Relaxed structures: I4/mmm In(101) on I4mm BaSrTi2O6(110) [perovskite (100)]

10 cells of In(101) on 3 of BaSrTi2O6(110), with [1-3-1] along [1-11]; the film is strained by +1.0% and −2.5% in the plane and +1.6% along its normal. The learned potential PET-MAD placed the film on the substrate, for up to three pairs of terminations. DFT then relaxed up to 6 Å on each side of the interface, with the rest of the substrate held and the rest of the film rigid, and the same atoms of each slab alone.

The interface (Ba15In50O90Sr15Ti30), relaxed in r2SCAN+rVV10:
200
Lattice="5.5915 0 0 -0.0865 16.7743 0 0 0 44.8" pbc="T T F"
O 2.719 0.034 6.774
Ba 2.768 2.816 6.763
O 5.54 2.867 6.774
O 2.69 5.625 6.774
Ba 2.739 8.408 6.763
O 5.511 8.458 6.774
O 2.662 11.217 6.774
Ba 2.711 13.999 6.763
O 5.483 14.05 6.774
Sr 0 0.008 7.049
Sr -0.028 5.6 7.049
Sr -0.057 11.191 7.049
Ti 2.794 0.006 8.671
O 4.146 1.434 8.682
O 1.347 1.451 8.699
Ti -0.013 2.805 8.671
O 1.335 4.23 8.715
O 4.117 4.235 8.696
Ti 2.765 5.598 8.671
O 1.318 7.042 8.699
O 4.118 7.025 8.682
Ti -0.042 8.396 8.671
O 1.307 9.822 8.715
O 4.088 9.827 8.696
Ti 2.736 11.189 8.671
O 1.289 12.634 8.699
O 4.089 12.617 8.682
Ti -0.071 13.988 8.671
O 1.278 15.413 8.715
O 4.059 15.418 8.696
Ba 5.572 0.024 10.728
O 2.752 0.059 10.701
Sr 2.778 2.807 10.724
O 5.513 2.838 10.701
Ba 5.543 5.615 10.728
O 2.723 5.651 10.701
Sr 2.749 8.399 10.724
O 5.485 8.43 10.701
O 2.695 11.242 10.701
Ba 5.514 11.206 10.728
Sr 2.72 13.99 10.724
O 5.456 14.021 10.701
Ti 2.797 -0.001 12.657
O 1.331 1.457 12.657
O 4.134 1.45 12.652
Ti -0.013 2.795 12.657
O 1.324 4.246 12.662
O 4.112 4.253 12.657
Ti 2.768 5.59 12.657
O 1.302 7.048 12.657
O 4.105 7.042 12.652
Ti -0.042 8.386 12.657
O 1.295 9.837 12.662
O 4.084 9.844 12.657
Ti 2.739 11.182 12.657
O 1.274 12.64 12.657
O 4.076 12.633 12.652
Ti -0.071 13.977 12.657
O 1.266 15.429 12.662
O 4.055 15.436 12.657
O 2.739 0.049 14.629
Sr 5.584 0.007 14.629
Ba 2.758 2.819 14.629
O 5.528 2.852 14.629
O 2.711 5.64 14.629
Sr 5.556 5.598 14.629
Ba 2.729 8.411 14.629
O 5.499 8.443 14.629
O 2.682 11.232 14.629
Sr 5.527 11.19 14.629
Ba 2.7 14.002 14.629
O 5.47 14.035 14.629
Ti 2.797 -0.001 16.601
O 1.331 1.457 16.601
O 4.134 1.45 16.606
Ti -0.013 2.795 16.601
O 1.324 4.246 16.596
O 4.112 4.253 16.601
Ti 2.768 5.59 16.601
O 1.302 7.048 16.601
O 4.105 7.042 16.606
Ti -0.042 8.386 16.601
O 1.295 9.837 16.596
O 4.084 9.844 16.601
Ti 2.739 11.182 16.601
O 1.274 12.64 16.601
O 4.076 12.633 16.606
Ti -0.071 13.977 16.601
O 1.266 15.429 16.596
O 4.055 15.436 16.601
Ba 5.568 0.024 18.573
O 2.747 0.056 18.573
Sr 2.774 2.803 18.573
O 5.521 2.844 18.573
O 2.718 5.647 18.573
Ba 5.539 5.615 18.573
Sr 2.745 8.394 18.573
O 5.492 8.436 18.573
O 2.689 11.239 18.573
Ba 5.51 11.207 18.573
Sr 2.717 13.986 18.573
O 5.463 14.027 18.573
O 1.333 1.476 20.532
Ti 5.57 2.782 20.502
Ti 2.763 5.575 20.498
O 4.103 7.052 20.537
Ti 5.536 8.371 20.507
O 4.074 9.851 20.535
Ti 2.729 11.168 20.5
O 4.074 12.653 20.536
Ti 5.513 13.962 20.498
O 1.269 15.432 20.543
Ti 2.696 16.759 20.505
O 4.138 1.459 20.571
O 1.325 4.263 20.556
O 4.108 4.256 20.553
O 1.298 7.066 20.561
O 1.293 9.855 20.582
O 1.27 12.646 20.559
O 4.05 15.454 20.569
O 2.648 0.067 22.537
Ba 2.732 2.809 22.538
O 5.565 2.88 22.538
O 2.725 5.658 22.522
Ba 2.728 8.406 22.539
O 5.444 8.472 22.536
O 2.756 11.253 22.539
Ba 2.691 13.995 22.536
O 5.474 14.061 22.525
Sr 5.556 5.577 22.561
Sr 5.484 11.16 22.559
Sr 5.496 16.766 22.56
O 4.151 1.462 24.421
Ti 5.499 2.74 24.394
O 4.111 4.278 24.448
Ti 2.778 5.546 24.372
O 1.284 7.079 24.426
Ti -0.02 8.322 24.396
O 1.278 9.875 24.416
Ti 2.643 11.136 24.391
O 1.21 12.613 24.436
Ti 5.504 13.925 24.374
O 4.093 15.52 24.408
Ti 2.743 16.724 24.391
O 1.304 1.511 24.611
O 1.307 4.348 24.562
O 4.126 7.05 24.572
O 4.068 9.932 24.612
O 4.05 12.74 24.592
O 1.295 15.439 24.584
In 1.175 4.78 26.928
In 1.441 1.489 26.989
In 4.139 6.636 27.005
In 4.201 9.878 26.973
In 3.924 13.164 26.966
In 1.308 15.041 26.968
In 4.031 3.274 27.184
In 1.175 11.697 27.167
In 1.431 8.239 27.294
In 4.184 16.593 27.292
In 0.994 5.912 29.942
In 1.012 2.562 29.971
In 3.787 4.304 30.047
In 3.813 7.604 30.014
In 3.757 10.947 29.962
In 0.951 12.687 30.05
In 3.753 14.301 29.959
In 0.982 15.985 30.001
In 3.821 0.957 30.073
In 0.974 9.346 30.078
In 0.208 0.869 32.719
In 2.995 2.546 32.719
In 0.19 4.223 32.719
In 2.977 5.901 32.719
In 0.173 7.578 32.719
In 2.96 9.256 32.719
In 0.156 10.933 32.719
In 2.943 12.611 32.719
In 0.138 14.288 32.719
In 2.926 15.966 32.719
In 2.087 0.838 35.382
In 4.874 2.515 35.382
In 2.07 4.193 35.382
In 4.857 5.87 35.382
In 2.053 7.547 35.382
In 4.84 9.225 35.382
In 2.035 10.902 35.382
In 4.822 12.58 35.382
In 2.018 14.257 35.382
In 4.805 15.935 35.382
In 3.987 0.834 38.1
In 1.183 2.512 38.1
In 3.97 4.189 38.1
In 1.165 5.867 38.1
In 3.952 7.544 38.1
In 1.148 9.221 38.1
In 3.935 10.899 38.1
In 1.131 12.576 38.1
In 3.918 14.254 38.1
In 1.113 15.931 38.1

The strained slab of I4/mmm In(101) alone (In50), relaxed in r2SCAN+rVV10:
50
Lattice="5.5915 0 0 -0.0865 16.7743 0 0 0 24" pbc="T T F"
In 1.918 0.831 6.57
In 4.7 2.509 6.567
In 1.893 4.186 6.564
In 4.68 5.862 6.567
In 1.877 7.54 6.565
In 4.666 9.218 6.563
In 1.864 10.897 6.567
In 4.654 12.572 6.566
In 1.852 14.251 6.565
In 4.639 15.927 6.57
In 3.798 0.817 9.299
In 0.996 2.498 9.297
In 3.783 4.172 9.296
In 0.979 5.851 9.296
In 3.766 7.527 9.296
In 0.96 9.205 9.296
In 3.745 10.879 9.297
In 0.936 12.56 9.297
In 3.721 14.234 9.298
In 0.921 15.915 9.299
In 0.092 0.823 11.999
In 2.879 2.5 11.999
In 0.074 4.177 11.999
In 2.862 5.855 11.999
In 0.057 7.532 11.999
In 2.844 9.21 11.999
In 0.04 10.887 11.999
In 2.827 12.565 11.999
In 0.023 14.242 11.999
In 2.81 15.919 11.999
In 1.971 0.792 14.662
In 4.758 2.469 14.662
In 1.954 4.146 14.662
In 4.741 5.824 14.662
In 1.937 7.501 14.662
In 4.724 9.179 14.662
In 1.92 10.856 14.662
In 4.707 12.534 14.662
In 1.902 14.211 14.662
In 4.689 15.889 14.662
In 3.871 0.788 17.38
In 1.067 2.466 17.38
In 3.854 4.143 17.38
In 1.049 5.821 17.38
In 3.836 7.498 17.38
In 1.032 9.175 17.38
In 3.819 10.853 17.38
In 1.015 12.53 17.38
In 3.802 14.208 17.38
In 0.997 15.885 17.38

The interface (Ba15In50O90Sr15Ti30), relaxed in r2SCAN+rVV10:
200
Lattice="5.5915 0 0 -0.0865 16.7743 0 0 0 44.8" pbc="T T F"
O 4.052 1.434 6.593
O 1.283 1.476 6.599
O 1.266 4.208 6.587
O 4.03 4.243 6.605
O 4.023 7.025 6.593
O 1.254 7.067 6.599
O 1.237 9.8 6.587
O 4.001 9.834 6.605
O 3.994 12.617 6.593
O 1.225 12.659 6.599
O 1.208 15.391 6.587
O 3.972 15.425 6.605
Ti 2.86 0.03 6.706
Ti 0.057 2.826 6.703
Ti 2.831 5.622 6.706
Ti 0.028 8.417 6.703
Ti 2.802 11.213 6.706
Ti -0.001 14.009 6.703
Sr 2.8 2.828 8.427
Sr 2.772 8.42 8.427
Sr 2.743 14.011 8.427
Ba 5.584 0.033 8.506
Ba 5.555 5.625 8.506
Ba 5.526 11.216 8.506
O 2.732 0.042 8.564
O 5.501 2.837 8.562
O 2.703 5.633 8.564
O 5.472 8.428 8.562
O 2.674 11.225 8.564
O 5.443 14.02 8.562
O 1.296 1.448 10.547
O 4.104 1.436 10.53
O 1.292 4.233 10.545
O 4.089 4.256 10.536
O 1.267 7.039 10.547
O 4.075 7.027 10.53
O 1.263 9.825 10.545
O 4.06 9.847 10.536
O 1.238 12.631 10.547
O 4.046 12.619 10.53
O 1.234 15.416 10.545
O 4.031 15.438 10.536
Ti 2.846 0.019 10.557
Ti 0.034 2.813 10.556
Ti 2.817 5.61 10.557
Ti 0.005 8.404 10.556
Ti 2.788 11.202 10.557
Ti -0.024 13.995 10.556
O 2.739 0.049 12.502
Sr 5.584 0.007 12.502
Ba 2.758 2.819 12.502
O 5.528 2.852 12.502
O 2.711 5.64 12.502
Sr 5.556 5.598 12.502
Ba 2.729 8.411 12.502
O 5.499 8.443 12.502
O 2.682 11.232 12.502
Sr 5.527 11.19 12.502
Ba 2.7 14.002 12.502
O 5.47 14.035 12.502
Ti 2.797 -0.001 14.473
O 1.331 1.457 14.473
O 4.134 1.45 14.478
Ti -0.013 2.795 14.473
O 1.324 4.246 14.468
O 4.112 4.253 14.473
Ti 2.768 5.59 14.473
O 1.302 7.048 14.473
O 4.105 7.042 14.478
Ti -0.042 8.386 14.473
O 1.295 9.837 14.468
O 4.084 9.844 14.473
Ti 2.739 11.182 14.473
O 1.274 12.64 14.473
O 4.076 12.633 14.478
Ti -0.071 13.977 14.473
O 1.266 15.429 14.468
O 4.055 15.436 14.473
Ba 5.568 0.024 16.445
O 2.747 0.056 16.445
Sr 2.774 2.803 16.445
O 5.521 2.844 16.445
O 2.718 5.647 16.445
Ba 5.539 5.615 16.445
Sr 2.745 8.394 16.445
O 5.492 8.436 16.445
O 2.689 11.239 16.445
Ba 5.51 11.207 16.445
Sr 2.717 13.986 16.445
O 5.463 14.027 16.445
Ti 2.797 -0.001 18.417
O 1.331 1.457 18.417
O 4.134 1.45 18.412
Ti -0.013 2.795 18.417
O 1.324 4.246 18.422
O 4.112 4.253 18.417
Ti 2.768 5.59 18.417
O 1.302 7.048 18.417
O 4.105 7.042 18.412
Ti -0.042 8.386 18.417
O 1.295 9.837 18.422
O 4.084 9.844 18.417
Ti 2.739 11.182 18.417
O 1.274 12.64 18.417
O 4.076 12.633 18.412
Ti -0.071 13.977 18.417
O 1.266 15.429 18.422
O 4.055 15.436 18.417
O 2.739 0.046 20.358
Sr 5.577 0.011 20.37
Ba 2.755 2.814 20.36
O 5.533 2.872 20.394
O 2.71 5.62 20.389
Sr 5.55 5.612 20.359
Ba 2.727 8.411 20.356
O 5.5 8.448 20.352
O 2.683 11.244 20.389
Sr 5.52 11.184 20.357
Ba 2.697 14.012 20.36
O 5.474 14.016 20.396
O 4.11 7.019 22.338
O 4.088 9.849 22.346
Ti 2.781 0.009 22.411
O 4.158 1.448 22.354
O 1.329 1.453 22.361
Ti 5.558 2.801 22.38
O 1.335 4.237 22.401
O 4.12 4.242 22.396
Ti 2.75 5.603 22.378
O 1.32 7.029 22.351
Ti 5.534 8.394 22.392
O 1.315 9.836 22.356
Ti 2.721 11.192 22.375
O 1.28 12.628 22.392
O 4.082 12.628 22.391
Ti 5.498 13.99 22.382
O 1.268 15.41 22.373
O 4.08 15.419 22.369
Sr 2.755 2.789 24.094
Sr 2.741 8.406 24.119
Sr 2.692 14.02 24.093
O 2.755 0.071 24.243
O 5.473 8.428 24.227
Ba 5.529 5.671 24.285
Ba 5.503 11.155 24.286
Ba 5.565 0.026 24.352
O 5.521 2.826 24.36
O 2.727 5.681 24.352
O 2.698 11.216 24.353
O 5.468 14.022 24.364
In 5.532 3.068 26.714
In 2.701 5.323 26.732
In 2.678 11.528 26.734
In 5.467 13.772 26.71
In 2.74 1.666 27.53
In 2.67 15.159 27.529
In 5.454 6.766 27.703
In 2.644 8.432 27.705
In 5.442 10.122 27.718
In 5.545 0.034 27.907
In 3.447 3.465 30.017
In 3.399 13.394 30.015
In 0.64 4.992 30.113
In 0.616 11.878 30.134
In 3.365 6.644 30.21
In 3.357 10.216 30.214
In 3.368 0.042 30.266
In 0.624 1.867 30.258
In 0.584 8.431 30.306
In 0.552 15.001 30.262
In 1.507 0.055 32.901
In 4.295 1.733 32.901
In 1.49 3.41 32.901
In 4.277 5.088 32.901
In 1.473 6.765 32.901
In 4.26 8.443 32.901
In 1.455 10.12 32.901
In 4.243 11.797 32.901
In 1.438 13.475 32.901
In 4.225 15.152 32.901
In 5.219 0.086 35.564
In 2.415 1.764 35.564
In 5.202 3.441 35.564
In 2.398 5.118 35.564
In 5.185 6.796 35.564
In 2.38 8.473 35.564
In 5.167 10.151 35.564
In 2.363 11.828 35.564
In 5.15 13.506 35.564
In 2.346 15.183 35.564
In 3.32 0.09 38.281
In 0.515 1.767 38.281
In 3.302 3.444 38.281
In 0.498 5.122 38.281
In 3.285 6.799 38.281
In 0.481 8.477 38.281
In 3.268 10.154 38.281
In 0.463 11.832 38.281
In 3.25 13.509 38.281
In 0.446 15.186 38.281
